Relaxed surfaces of Hf2Sc3Sb3 (Cmcm)

Miller indices refer to the conventional cell with roughly a = 4.2 Å, b = 43.6 Å, c = 4.2 Å. A slab's termination, or an adsorbate's site, needn't be the most stable one. Unless it was free, the lattice is the bulk crystal's, which may come from another functional.

A (131) slab (16 Hf, 24 Sb and 24 Sc atoms), relaxed in r2SCAN:
64
Lattice="5.9553 0 0 -1.4936 22.4042 0 0 0 26.7595" pbc="T T F"
Sb 3.715 4.413 7.49
Sc 0.742 4.82 7.815
Sb 0.738 7.582 8.084
Sc 3.715 7.432 8.427
Hf 2.195 1.937 8.513
Hf 5.227 1.972 8.539
Sb 3.72 10.332 8.645
Sc 0.742 10.364 8.981
Sb 0.744 13.26 9.188
Sc 3.722 13.125 9.492
Hf -0.786 21.894 9.478
Hf 2.256 21.872 9.478
Sb 3.722 16.08 9.685
Sc 0.745 16.014 10.036
Sb 0.741 19.251 10.291
Sc 3.724 18.819 10.408
Sb 0.755 3.812 10.539
Sc 3.733 4.202 10.519
Sc 0.744 6.883 11.034
Sb 3.722 6.928 11.219
Hf 2.236 1.255 11.437
Hf 5.218 1.288 11.469
Sc 3.72 9.826 11.612
Sb 0.743 9.713 11.735
Sc 0.743 12.597 12.134
Sb 3.721 12.661 12.285
Hf -0.737 21.145 12.373
Hf 2.234 21.195 12.371
Sc 3.721 15.553 12.665
Sb 0.743 15.448 12.813
Sc 0.737 18.229 13.2
Sb 3.726 3.204 13.395
Sb 3.717 18.607 13.364
Sc 0.75 3.582 13.559
Sb 0.744 6.363 13.946
Sc 3.722 6.257 14.095
Hf 5.209 0.615 14.388
Hf 2.224 0.666 14.387
Sb 3.722 9.149 14.474
Sc 0.744 9.213 14.626
Sb 0.745 12.098 15.025
Sc 3.722 11.985 15.148
Hf 2.224 20.523 15.29
Hf -0.748 20.556 15.323
Sb 3.721 14.882 15.541
Sc 0.743 14.928 15.726
Sc 3.71 17.608 16.241
Sb 0.732 17.999 16.221
Sc 3.719 2.991 16.351
Sb 0.746 2.56 16.469
Sc 0.743 5.797 16.723
Sb 3.72 5.731 17.075
Sc 3.721 8.686 17.267
Hf 0.78 22.321 17.282
Hf 3.693 22.342 17.282
Sb 0.744 8.55 17.572
Sc 0.745 11.446 17.778
Sb 3.723 11.478 18.115
Hf 2.215 19.838 18.22
Hf -0.707 19.874 18.247
Sc 3.727 14.379 18.332
Sb 0.749 14.229 18.675
Sc 0.745 16.99 18.945
Sb 3.728 17.397 19.27

A (010) slab (4 Hf, 6 Sb and 6 Sc atoms), relaxed in r2SCAN with the first 8 atoms held:
16
Lattice="4.2088 0 0 0 4.2133 0 0 0 34.1208" pbc="T T F"
Sb 0 1.053 13.327
Sc 2.104 3.16 13.39
Sc 0 1.053 16.125
Sb 2.104 3.16 16.536
Hf 0 3.16 18.828
Hf 2.104 1.053 18.871
Hf 0 1.053 21.12
Hf 2.104 3.16 21.077
Sb 0 1.053 7.395
Sc 2.104 3.16 7.671
Sc 0 1.053 10.374
Sb 2.104 3.16 10.504
Sb 2.104 1.053 23.385
Sc 0 3.16 23.885
Sc 2.104 1.053 26.349
Sb 0 3.16 26.764

A (111) slab (16 Hf, 24 Sb and 24 Sc atoms), relaxed in r2SCAN:
64
Lattice="5.9553 0 0 1.4872 22.0049 0 0 0 25.5529" pbc="T T F"
Hf 5.202 21.118 7.493
Hf 2.121 21.019 7.595
Sb 0.728 3.573 7.807
Sb 3.717 6.766 7.94
Sc 3.7 3.966 7.975
Sb 0.746 9.597 8.151
Sc 0.739 6.68 8.307
Sb 3.727 12.571 8.322
Sc 3.723 9.657 8.476
Sb 6.708 15.439 8.454
Sc 6.704 12.481 8.637
Sb 3.738 18.645 8.701
Sc 3.73 15.417 8.821
Sc 6.711 18.252 8.82
Hf 2.191 1.126 9.005
Hf 5.168 1.185 9.06
Hf 2.24 20.816 10.483
Hf 5.212 20.869 10.45
Sb 3.712 3.359 10.811
Sc 0.738 3.787 10.801
Sc 3.713 6.486 10.952
Sb 0.737 6.572 11.141
Sc 0.743 9.495 11.157
Sb 3.721 9.39 11.293
Sc 3.728 12.31 11.325
Sb 6.705 12.394 11.467
Sc 6.71 15.313 11.478
Sb 3.732 15.23 11.646
Sc 3.73 18.042 11.726
Sb 6.705 18.441 11.786
Hf 2.233 0.996 12.095
Hf 5.205 0.95 12.106
Hf 2.244 20.652 13.447
Hf 5.216 20.606 13.458
Sb 0.744 3.161 13.767
Sc 3.719 3.56 13.826
Sb 3.717 6.372 13.907
Sc 0.739 6.289 14.075
Sb 0.744 9.208 14.086
Sc 3.721 9.292 14.228
Sb 3.728 12.212 14.26
Sc 6.706 12.107 14.396
Sb 6.712 15.03 14.412
Sc 3.736 15.116 14.601
Sb 3.737 18.243 14.742
Sc 6.711 17.815 14.752
Hf 2.237 0.732 15.103
Hf 5.209 0.786 15.07
Hf 2.281 20.417 16.493
Hf 5.258 20.476 16.548
Sc 0.738 3.35 16.733
Sc 3.719 6.185 16.732
Sb 3.711 2.957 16.852
Sc 0.745 9.121 16.916
Sb 0.741 6.163 17.099
Sc 3.726 11.945 17.077
Sb 3.722 9.031 17.231
Sc 6.71 14.922 17.246
Sb 6.703 12.005 17.402
Sb 3.732 14.836 17.613
Sc 3.748 17.636 17.578
Sb 6.721 18.029 17.746
Hf 5.328 0.583 17.958
Hf 2.247 0.484 18.06

A (010) slab (4 Hf, 6 Sb and 6 Sc atoms), relaxed in r2SCAN:
16
Lattice="4.2088 0 0 0 4.2133 0 0 0 34.1424" pbc="T T F"
Sb 2.104 3.16 7.429
Sc 0 1.053 7.633
Sc 2.104 3.16 10.429
Sb 0 1.053 10.453
Sc 0 1.053 13.246
Sb 2.104 3.16 13.623
Hf 0 3.16 15.921
Hf 2.104 1.053 15.968
Hf 0 1.053 18.222
Hf 2.104 3.16 18.175
Sb 2.104 1.053 20.519
Sc 0 3.16 20.897
Sc 2.104 1.053 23.713
Sb 0 3.16 23.689
Sc 0 3.16 26.51
Sb 2.104 1.053 26.713

A (151) slab (16 Hf, 24 Sb and 24 Sc atoms), relaxed in r2SCAN:
64
Lattice="5.9553 0 0 1.4808 23.1822 0 0 0 25.4816" pbc="T T F"
Sb 6.695 15.473 7.401
Sb 0.73 5.881 7.485
Sc 3.712 6.223 7.849
Sc 3.717 15.572 7.795
Hf 2.243 3.344 8.236
Hf 5.161 3.304 8.193
Sb 3.716 18.289 8.344
Sb 3.708 8.906 8.506
Sc 6.694 18.085 8.654
Hf 0.764 0.75 8.84
Hf 3.676 0.765 8.849
Sc 0.729 8.7 8.82
Sb 6.69 21.236 9.325
Sb 0.735 11.516 9.385
Sc 3.718 20.884 9.394
Sc 3.713 11.492 9.755
Sc 6.693 14.335 10.148
Sb 3.73 4.913 10.444
Sb 3.716 14.372 10.352
Sc 0.753 5.294 10.473
Hf 5.21 2.27 11.011
Hf 2.237 2.298 11.054
Sc 3.715 17.245 11.2
Sb 6.693 17.106 11.31
Sc 3.717 7.879 11.352
Sb 0.739 7.903 11.546
Hf 5.214 22.836 11.628
Hf 2.227 22.89 11.628
Sc 6.686 19.825 12.072
Sc 0.737 10.726 12.292
Sb 3.711 20.189 12.278
Sb 3.715 10.596 12.443
Sb 6.695 13.542 13.039
Sb 0.744 3.949 13.204
Sc 3.718 13.412 13.19
Sc 3.724 4.314 13.41
Hf 2.228 1.248 13.854
Hf 5.197 1.303 13.854
Sb 3.717 16.235 13.936
Sc 6.694 16.259 14.129
Sb 3.717 7.032 14.171
Sc 0.74 6.893 14.281
Hf 2.218 21.84 14.428
Hf 5.201 21.869 14.471
Sc 3.703 18.845 15.009
Sb 6.68 19.225 15.038
Sb 0.74 9.766 15.13
Sc 3.718 9.803 15.333
Sc 6.697 12.647 15.727
Sc 0.737 3.255 16.087
Sb 3.72 12.622 16.096
Sb 3.72 2.902 16.156
Hf 2.211 0.206 16.642
Hf 5.254 0.191 16.632
Sc 3.726 15.438 16.662
Sc 3.717 6.053 16.827
Sb 6.703 15.232 16.976
Sb 0.739 5.849 17.137
Hf 2.212 20.794 17.245
Hf 5.25 20.834 17.289
Sc 6.698 17.915 17.632
Sc 0.738 8.567 17.687
Sb 3.725 18.257 17.997
Sb 3.716 8.665 18.081

A (132) slab (24 Hf, 36 Sb and 36 Sc atoms), relaxed in r2SCAN:
96
Lattice="9.4131 0 0 -3.7677 22.1356 0 0 0 27.0962" pbc="T T F"
Sc 0.586 4.995 7.848
Sb 0.596 7.775 7.777
Hf 7.872 2.166 8.196
Sb 3.324 4.362 8.351
Sb 0.636 13.479 8.497
Sc 0.804 10.577 8.57
Hf 2.242 21.864 8.848
Hf 1.31 2.021 8.901
Sc 3.234 7.444 9.066
Sb 3.495 10.378 9.137
Sc 0.804 16.228 9.292
Sb 0.533 19.41 9.262
Sc 6.028 4.624 9.523
Hf 5.078 21.886 9.578
Sb 6.104 7.436 9.651
Sc 3.29 13.238 9.786
Sb 3.513 16.198 9.818
Hf 4.268 1.879 9.899
Hf -1.334 21.659 10.246
Sb -0.552 4.123 10.344
Sc 3.235 19.006 10.316
Sc 6.057 10.282 10.399
Sb 6.132 13.209 10.411
Sc -0.488 7.269 10.527
Hf 6.975 1.745 11.012
Sb -0.485 10.136 11.048
Sb 6.122 19.29 11.019
Sc 6.059 16.016 11.094
Sc 2.328 4.393 11.198
Sc -0.453 13.041 11.243
Hf 1.323 21.557 11.561
Sb 2.3 7.165 11.728
Hf 0.467 1.577 11.753
Sb -0.486 15.92 11.783
Sc 2.396 10.09 11.964
Sc -0.475 18.724 11.975
Sb 5.142 3.883 12.232
Sb 2.33 12.973 12.439
Sc 5.168 6.988 12.483
Hf 4.216 21.392 12.471
Hf 3.284 1.5 12.696
Sc 2.413 15.887 12.666
Sb 5.144 9.862 13.037
Sb 2.337 19.005 13.129
Sc 7.96 4.12 13.242
Sc 5.183 12.78 13.233
Hf -2.298 21.294 13.2
Sb 8.014 6.94 13.343
Sb 5.159 15.677 13.753
Hf 6.058 1.323 13.896
Sc -1.423 9.836 13.864
Sc 5.213 18.497 13.854
Sb 1.422 3.611 13.967
Sb -1.384 12.755 14.059
Sc 1.347 6.729 14.43
Hf 0.475 21.116 14.401
Hf 8.957 1.225 14.625
Sc -1.409 15.629 14.613
Sb 1.43 9.644 14.657
Sb -1.382 18.733 14.864
Sc 4.234 3.892 15.121
Sc 1.363 12.526 15.132
Sb 4.245 6.697 15.313
Hf 3.293 21.039 15.344
Sb 1.46 15.451 15.368
Hf 2.437 1.06 15.536
Sc 4.212 9.576 15.853
Sc 1.431 18.224 15.898
Sc 7.113 6.601 16.003
Sb 4.245 12.481 16.048
Sb 7.05 3.326 16.077
Hf -3.216 20.872 16.084
Sc 4.247 15.348 16.569
Sb 7.04 9.408 16.686
Sc 7.116 12.335 16.698
Sc 0.524 3.61 16.78
Sb 4.311 18.494 16.752
Hf 5.093 0.958 16.85
Hf -0.508 20.737 17.197
Sb 0.246 6.418 17.278
Sc 0.47 9.379 17.31
Sb -2.344 15.181 17.445
Hf 8.095 0.731 17.518
Sc -2.268 17.993 17.574
Sb 3.227 3.206 17.835
Sc 2.956 6.388 17.804
Sb 0.264 12.239 17.959
Sc 0.526 15.173 18.03
Hf 1.518 0.753 18.248
Hf 2.449 20.595 18.195
Sc 2.955 12.039 18.526
Sb 3.123 9.137 18.599
Sb 0.436 18.254 18.745
Hf 5.301 20.451 18.9
Sc 3.174 17.621 19.248
Sb 3.163 14.842 19.32

A (221) slab (24 Hf, 36 Sb and 36 Sc atoms), relaxed in r2SCAN:
96
Lattice="9.4192 0 0 0.9403 22.035 0 0 0 26.5345" pbc="T T F"
Sb 2.01 14.888 7.642
Sc 1.979 17.676 7.796
Hf 3.671 0.792 8.098
Sb 2.053 9.145 8.139
Hf 9.381 20.507 8.223
Sc 2.215 12.047 8.32
Sb 4.729 18.237 8.354
Sb 1.962 3.195 8.68
Sc 2.229 6.364 8.83
Sb 4.907 12.217 8.898
Sc 4.64 15.155 8.949
Hf 6.552 0.785 8.991
Hf 2.816 20.567 9.089
Sb 4.942 6.383 9.341
Sc 4.71 9.334 9.429
Sb 7.513 15.136 9.518
Sc 7.449 17.954 9.452
Hf 0.086 0.875 9.575
Sc 4.693 3.557 9.71
Hf 5.661 20.722 9.919
Sb 7.552 9.334 10.061
Sc 7.473 12.259 10.156
Sb 0.851 18.426 10.331
Sc 0.912 15.272 10.398
Sb 7.557 3.263 10.49
Sc 7.485 6.5 10.638
Hf 2.759 0.996 10.835
Sb 0.926 12.38 10.812
Sc 0.962 9.467 10.898
Hf 8.416 20.839 11.045
Sc 3.728 18.099 11.207
Sb 0.933 6.567 11.33
Sc 0.954 3.758 11.447
Sb 3.705 15.312 11.619
Sc 3.808 12.382 11.733
Hf 5.632 1.044 11.788
Hf 1.85 20.88 11.913
Sb 3.75 9.484 12.092
Sc 3.839 6.563 12.203
Sb 6.552 18.598 12.189
Sc 6.584 15.466 12.363
Sb 3.773 3.437 12.53
Hf 8.512 1.182 12.574
Sb 6.559 12.57 12.809
Hf 4.691 20.976 12.839
Sc 6.604 9.647 12.896
Sb 9.425 15.461 13.228
Sc 9.362 18.28 13.198
Sc 6.647 3.916 13.337
Sb 6.584 6.735 13.307
Sc 9.406 12.549 13.638
Hf 1.899 1.219 13.696
Sb 9.45 9.626 13.725
Sb 2.817 18.759 14.004
Hf 7.497 21.014 13.96
Sc 9.426 6.73 14.171
Sb 9.458 3.598 14.346
Sc 2.751 15.633 14.331
Sb 2.841 12.712 14.442
Hf 4.74 1.316 14.621
Hf 0.959 21.152 14.746
Sc 2.782 9.814 14.801
Sb 2.886 6.884 14.915
Sc 5.636 18.437 15.087
Sb 5.657 15.629 15.205
Sc 2.862 4.096 15.327
Hf 7.594 1.357 15.49
Sc 5.628 12.729 15.637
Sb 5.664 9.816 15.722
Hf 3.832 21.2 15.7
Sc 8.524 15.696 15.896
Sb 8.453 18.933 16.045
Sc 5.678 6.924 16.137
Sb 5.739 3.77 16.204
Sc 8.536 9.937 16.379
Sb 8.457 12.862 16.474
Hf 0.929 1.474 16.615
Sc 1.898 18.639 16.825
Sb 8.497 7.06 17.016
Hf 6.504 21.321 16.959
Sc 8.56 4.242 17.082
Sc 1.881 12.861 17.105
Sb 1.648 15.812 17.193
Hf 3.775 1.629 17.446
Hf 9.457 21.411 17.544
Sc 1.951 7.041 17.585
Sb 1.683 9.979 17.637
Sc 4.361 15.832 17.705
Sb 4.628 19.001 17.854
Sb 1.861 3.959 18.18
Sc 4.375 10.148 18.215
Hf 6.628 1.688 18.312
Sb 4.537 13.051 18.396
Hf 2.919 21.404 18.437
Sc 4.611 4.52 18.738
Sb 4.581 7.308 18.893

A (152) slab (24 Hf, 36 Sb and 36 Sc atoms), relaxed in r2SCAN:
96
Lattice="9.4131 0 0 -0.0041 22.4539 0 0 0 26.9733" pbc="T T F"
Sc 9.273 7.922 8.033
Sb 9.087 10.641 8.044
Sc 2.347 4.691 8.177
Hf 0.433 2.053 8.308
Sb 2.55 7.502 8.358
Sb 5.167 4.184 8.682
Hf 7.831 22.125 8.73
Hf 3.208 1.774 9.04
Sb 6.215 19.703 9.034
Sc 9.288 13.324 9.06
Sb 9.095 16.171 9.171
Sc 2.36 10.304 9.332
Hf 1.281 21.933 9.494
Sb 2.573 13.186 9.614
Sc 7.984 4.238 9.699
Sc 5.092 7.126 9.684
Sb 5.189 10.041 9.907
Sc 8.857 18.903 9.9
Hf 6.105 1.637 10.091
Hf 4.307 21.661 10.207
Sb 7.961 7.025 10.337
Sc 2.3 15.967 10.447
Sb 1.366 3.736 10.685
Sb 2.337 19.212 10.672
Sc 8.004 9.966 10.788
Sc 5.13 12.818 10.828
Sb 5.176 15.747 11.011
Hf 8.888 1.367 11.083
Sc 1.443 6.802 11.196
Hf 7.02 21.472 11.449
Sc 4.227 3.944 11.544
Sb 7.995 12.781 11.511
Sc 5.177 18.511 11.514
Hf 2.361 1.093 11.847
Sb 1.382 9.64 11.905
Sc 8.009 15.669 11.891
Sb 4.194 6.648 12.327
Hf 0.469 21.172 12.315
Sc 1.465 12.515 12.385
Sb 7.051 3.377 12.511
Sc 4.238 9.546 12.713
Sb 7.979 18.737 12.718
Hf 5.174 0.954 12.796
Sc 7.038 6.389 13.143
Sb 1.38 15.371 13.067
Hf 3.34 20.987 13.074
Sc 1.435 18.159 13.426
Sc 0.447 3.505 13.547
Sb 7.083 9.291 13.512
Sb 4.212 12.373 13.461
Sc 4.257 15.274 13.831
Hf 7.955 0.676 13.899
Sb 0.502 6.292 13.906
Hf 6.121 20.71 14.178
Sb 3.316 2.927 14.255
Sc 7.057 12.118 14.26
Sb 4.244 18.286 14.463
Sc 0.417 9.148 14.588
Sb 7.101 15.015 14.646
Hf 1.413 0.491 14.659
Sc 3.286 5.995 15.082
Sb 0.5 12.024 15.068
Hf 8.934 20.571 15.126
Sc 7.068 17.72 15.429
Hf 4.275 0.192 15.524
Sc 6.118 3.153 15.46
Sb 3.3 8.882 15.462
Sc 0.439 14.861 15.777
Hf 2.407 20.296 15.89
Sb 6.119 5.916 15.962
Sc 6.165 8.845 16.145
Sc 3.291 11.698 16.186
Sb 8.958 2.451 16.301
Sb 0.515 17.927 16.288
Sc 8.995 5.696 16.526
Sb 3.334 14.638 16.636
Hf 6.988 0.003 16.767
Hf 5.19 20.026 16.882
Sc 2.438 2.761 17.073
Sb 6.106 11.623 17.066
Sc 6.202 14.538 17.289
Sc 3.311 17.425 17.274
Sb 8.722 8.478 17.359
Hf 0.597 22.185 17.479
Sc 8.935 11.359 17.641
Sb 2.2 5.492 17.803
Sb 5.08 1.96 17.94
Sc 2.007 8.34 17.914
Hf 8.087 19.89 17.933
Hf 3.46 21.993 18.243
Sb 6.128 17.48 18.292
Sb 8.745 14.162 18.615
Hf 1.449 19.61 18.665
Sc 8.948 16.973 18.797
Sb 2.208 11.023 18.93
Sc 2.022 13.742 18.94

A (152) slab (24 Hf, 36 Sb and 36 Sc atoms), relaxed in r2SCAN:
96
Lattice="9.4131 0 0 -0.0041 22.4539 0 0 0 28.1207" pbc="T T F"
Sc 8.233 6.581 7.935
Sb 8.144 9.283 8.004
Sb 1.433 5.686 8.287
Hf 8.834 3.335 8.864
Sc 8.341 11.969 9.061
Sb 8.166 14.834 9.211
Sc 1.355 8.776 9.304
Hf 6.993 0.916 9.352
Sc 4.086 5.934 9.505
Hf 2.295 3.088 9.624
Sb 1.619 11.68 9.59
Sb 4.225 8.702 9.834
Hf 0.42 0.791 10.009
Sb 6.952 5.373 10.174
Sc 8.336 17.482 10.231
Sb 8.061 20.682 10.439
Sc 1.414 14.461 10.48
Hf 5.127 2.939 10.588
Sc 7.054 8.45 10.733
Sb 1.642 17.392 10.733
Sc 4.176 11.476 10.841
Hf 3.27 0.594 10.984
Sc 0.379 5.553 11.139
Sb 4.254 14.383 11.099
Hf 7.919 2.681 11.531
Sb 7.043 11.271 11.474
Sc 1.394 20.111 11.501
Sb 0.414 8.261 11.918
Sc 7.078 14.147 11.921
Hf 6.127 0.267 11.979
Sc 4.184 17.126 12.032
Sb 3.209 4.911 12.054
Sb 4.25 20.312 12.306
Hf 1.357 2.499 12.431
Sc 0.511 11.149 12.382
Sc 3.273 7.99 12.62
Sb 7.053 16.969 12.691
Hf 8.957 0.128 12.865
Sc 6.05 5.114 13.036
Sb 0.449 13.975 13.099
Sc 7.085 19.731 13.186
Hf 4.208 2.279 13.36
Sb 3.258 10.811 13.425
Sb 6.114 7.896 13.485
Sc 0.542 16.861 13.558
Sb 8.908 4.524 13.838
Hf 2.372 22.341 13.762
Sc 3.3 13.701 13.871
Sc 6.1 10.728 14.25
Sb 0.493 19.906 14.282
Hf 7.029 2.089 14.359
Sc 8.859 7.569 14.563
Sb 3.287 16.533 14.635
Sb 6.143 13.619 14.696
Hf 5.193 22.151 14.76
Sc 2.316 4.699 14.935
Sb 8.952 10.455 15.022
Sc 3.351 19.315 15.085
Hf 0.448 1.848 15.255
Sb 2.348 7.46 15.43
Sc 6.128 16.439 15.5
Sc 8.89 13.28 15.739
Hf 8.044 21.93 15.689
Sb 5.151 4.118 15.815
Hf 3.278 1.709 16.142
Sc 5.217 7.304 16.089
Sb 6.192 19.518 16.067
Sc 2.323 10.282 16.2
Sb 8.987 16.169 16.203
Sc 8.007 4.319 16.62
Sb 2.358 13.159 16.647
Hf 1.482 21.748 16.589
Sb 5.147 10.046 17.022
Sc 9.022 18.877 16.981
Hf 6.135 1.382 17.137
Sc 5.225 12.954 17.28
Sb 7.759 7.038 17.388
Sc 2.347 15.98 17.388
Hf 4.274 21.491 17.533
Sc 7.987 9.969 17.641
Sb 1.34 3.747 17.682
Sc 1.065 6.948 17.89
Sb 2.449 19.057 17.947
Hf 8.985 1.184 18.112
Sb 5.175 15.727 18.287
Sb 7.782 12.75 18.531
Hf 7.106 21.341 18.497
Sc 5.315 18.495 18.616
Hf 2.412 1.06 18.769
Sc 8.046 15.654 18.816
Sb 1.235 9.595 18.909
Sc 1.06 12.46 19.06
Hf 0.567 21.094 19.257
Sb 7.968 18.744 19.834
Sb 1.257 15.146 20.116
Sc 1.168 17.848 20.186

A (132) slab (24 Hf, 36 Sb and 36 Sc atoms), relaxed in r2SCAN:
96
Lattice="9.4131 0 0 -3.7677 22.1356 0 0 0 27.2011" pbc="T T F"
Sb 5.18 3.963 7.54
Hf 3.146 1.692 8.19
Sb 5.332 9.869 8.193
Sc 5.457 6.99 8.313
Sc 7.874 4.177 8.691
Sb 8.194 6.958 8.843
Sb 5.337 15.621 8.826
Hf -2.439 21.463 8.844
Sc 5.518 12.681 8.923
Hf 6.034 1.497 9.042
Sb 1.338 3.747 9.416
Sc -1.426 9.8 9.508
Sb -1.204 12.715 9.527
Sc 5.246 18.348 9.523
Hf 0.428 21.297 9.545
Hf 8.912 1.378 9.996
Sb 1.416 9.654 10.129
Sc -1.454 15.562 10.14
Sc 1.331 6.753 10.167
Sb -1.359 18.802 10.158
Sc 4.154 3.947 10.36
Hf 3.272 21.136 10.543
Sb 1.416 15.471 10.706
Sb 4.202 6.713 10.829
Sc 1.356 12.503 10.775
Hf 2.313 1.154 10.938
Sc 4.249 9.619 10.958
Sc 1.412 18.278 11.149
Sb 6.992 3.398 11.34
Sb 4.231 12.487 11.432
Hf -3.296 20.894 11.545
Sc 4.247 15.392 11.59
Sc 7.09 6.504 11.677
Hf 5.156 1.02 11.894
Sb 7.031 9.385 12.143
Sb 4.221 18.527 12.182
Sc 0.443 3.683 12.261
Sc 7.11 12.294 12.346
Hf -0.448 20.836 12.452
Hf 8 0.859 12.8
Sb 0.422 6.442 12.823
Sb -2.378 15.199 12.791
Sc 0.47 9.372 12.963
Sc -2.332 18.009 12.99
Sb 3.283 3.141 13.182
Sb 0.447 12.25 13.437
Hf 2.364 20.651 13.398
Sc 3.272 6.237 13.647
Sc 0.495 15.177 13.555
Hf 1.404 0.763 13.803
Sb 3.321 9.164 13.764
Sb 0.485 18.273 14.019
Sc 6.1 3.405 14.211
Sc 3.298 12.042 14.238
Sb 6.145 6.216 14.411
Sb 3.345 14.972 14.378
Hf 5.181 20.555 14.401
Hf 4.215 0.578 14.749
Sc 6.071 9.12 14.856
Sc 3.325 17.731 14.94
Sb -0.454 2.887 15.019
Sb 6.149 12.029 15.058
Hf -1.389 20.394 15.307
Sc 6.091 14.91 15.524
Sc -0.48 6.022 15.612
Hf 7.064 0.521 15.656
Sb -0.463 8.927 15.769
Sb 6.189 18.016 15.861
Sc 2.356 3.136 16.052
Sc -0.482 11.795 16.243
Hf 1.454 20.26 16.263
Sc 2.411 8.911 16.426
Sb -0.434 14.701 16.372
Sb 2.352 5.943 16.495
Hf 0.496 0.278 16.658
Sc -0.386 17.467 16.841
Sb 5.126 2.612 17.043
Sc 2.437 14.661 17.034
Sc 5.221 5.852 17.061
Sb 2.352 11.76 17.072
Hf 4.268 20.036 17.205
Hf 3.339 0.117 17.656
Sc 7.935 3.066 17.678
Sb 4.971 8.699 17.674
Sc 5.194 11.614 17.693
Sb 2.429 17.668 17.785
Hf -2.266 19.917 18.159
Sc 7.663 8.733 18.278
Sb 7.844 5.793 18.376
Sb 4.987 14.456 18.358
Hf 2.439 22.086 18.358
Sc 5.307 17.237 18.51
Sc -1.69 14.424 18.888
Sb -1.565 11.545 19.008
Hf 0.622 19.722 19.011
Sb -1.412 17.451 19.661
